Relaxed surfaces of LiZrNbN3 (Cmcm)

Miller indices refer to the conventional cell with roughly a = 4.4 Å, b = 13.4 Å, c = 4.4 Å. A slab's termination, or an adsorbate's site, needn't be the most stable one. Unless it was free, the lattice is the bulk crystal's, which may come from another functional.

A (010) slab (4 Li, 12 N, 4 Nb and 4 Zr atoms), relaxed in r2SCAN:
24
Lattice="4.4157 0 0 0 4.4137 0 0 0 26.1325" pbc="T T F"
N 0 1.103 7.556
N 2.208 3.31 7.553
Zr 0 3.31 7.779
Nb 2.208 1.103 7.853
N 2.208 1.103 9.667
Li 0 1.103 9.772
N 0 3.31 9.839
Li 2.208 3.31 9.772
Nb 0 3.31 11.737
Zr 2.208 1.103 11.852
N 0 1.103 11.981
N 2.208 3.31 11.961
N 2.208 1.103 14.171
N 0 3.31 14.151
Zr 2.208 3.31 14.28
Nb 0 1.103 14.396
N 0 1.103 16.294
Li 2.208 1.103 16.361
Li 0 3.31 16.36
N 2.208 3.31 16.466
Nb 2.208 3.31 18.279
Zr 0 1.103 18.353
N 2.208 1.103 18.579
N 0 3.31 18.577

A (010) slab with H added as an adsorbate (1 H, 8 Li, 24 N, 8 Nb and 8 Zr atoms), relaxed in r2SCAN with the first 24 atoms held:
49
Lattice="4.4157 4.4137 0 -4.4157 4.4137 0 0 0 26.1325" pbc="T T F"
N 0 1.103 6.306
N -2.208 3.31 6.303
N 2.208 3.31 6.303
N 0 5.517 6.306
Zr 0 3.31 6.529
Zr 0 7.724 6.529
Nb -2.208 5.517 6.603
Nb 2.208 5.517 6.603
N -2.208 5.517 8.417
N 2.208 5.517 8.417
Li 0 1.103 8.522
Li -2.208 3.31 8.522
Li 2.208 3.31 8.522
Li 0 5.517 8.522
N 0 3.31 8.589
N 0 7.724 8.589
Nb 0 3.31 10.487
Nb 0 7.724 10.487
Zr -2.208 5.517 10.602
Zr 2.208 5.517 10.602
N 0 1.103 10.731
N -2.208 3.31 10.711
N 2.208 3.31 10.711
N 0 5.517 10.731
N 0 3.31 12.892
N -2.208 5.517 12.94
N 0 7.724 12.892
Zr -2.208 3.311 13.017
Zr 2.208 3.31 13.017
N 2.208 5.517 12.95
Nb -0.014 1.103 13.094
Nb 0.014 5.517 13.094
N 0.017 1.103 15.041
Li -2.208 5.517 14.994
N -0.016 5.517 15.042
Li 0 3.31 15.101
Li 2.207 5.517 15.063
Li 0 7.724 15.101
N -2.208 3.347 15.23
N 2.208 3.274 15.23
Nb -2.209 3.225 17.034
Nb 2.207 3.396 17.034
Zr -0.039 1.103 17.058
Zr 0.038 5.517 17.058
N 2.207 5.517 17.296
N 0 3.31 17.364
N 0 7.724 17.364
N -2.208 5.517 17.606
H -2.209 5.517 18.634

A (010) slab with H added as an adsorbate (1 H, 8 Li, 24 N, 8 Nb and 8 Zr atoms), relaxed in r2SCAN with the first 24 atoms held:
49
Lattice="4.4157 4.4137 0 -4.4157 4.4137 0 0 0 26.1325" pbc="T T F"
N 0 1.103 6.306
N -2.208 3.31 6.303
N 2.208 3.31 6.303
N 0 5.517 6.306
Zr 0 3.31 6.529
Zr 0 7.724 6.529
Nb -2.208 5.517 6.603
Nb 2.208 5.517 6.603
N -2.208 5.517 8.417
N 2.208 5.517 8.417
Li 0 1.103 8.522
Li -2.208 3.31 8.522
Li 2.208 3.31 8.522
Li 0 5.517 8.522
N 0 3.31 8.589
N 0 7.724 8.589
Nb 0 3.31 10.487
Nb 0 7.724 10.487
Zr -2.208 5.517 10.602
Zr 2.208 5.517 10.602
N 0 1.103 10.731
N -2.208 3.31 10.711
N 2.208 3.31 10.711
N 0 5.517 10.731
N 0 3.317 12.898
N -2.202 5.517 12.913
N 2.202 5.517 12.913
N 0 7.717 12.898
Zr -2.208 3.31 13.054
Zr 2.208 3.31 13.054
Nb 0 1.103 13.24
Nb 0 5.517 13.221
N 0 1.103 15.037
N 0 5.517 15.073
Li 0 3.24 15.186
N -2.208 3.31 15.24
N 2.208 3.31 15.24
Li -2.279 5.517 15.186
Li 2.279 5.517 15.186
Li 0 7.794 15.186
Nb -2.208 3.31 17.055
Nb 2.208 3.31 17.055
Zr 0 5.517 17.158
N 0 3.315 17.333
N -2.203 5.517 17.331
N 2.203 5.517 17.331
N 0 7.719 17.333
Zr 0 1.103 17.577
H 0 1.103 19.473
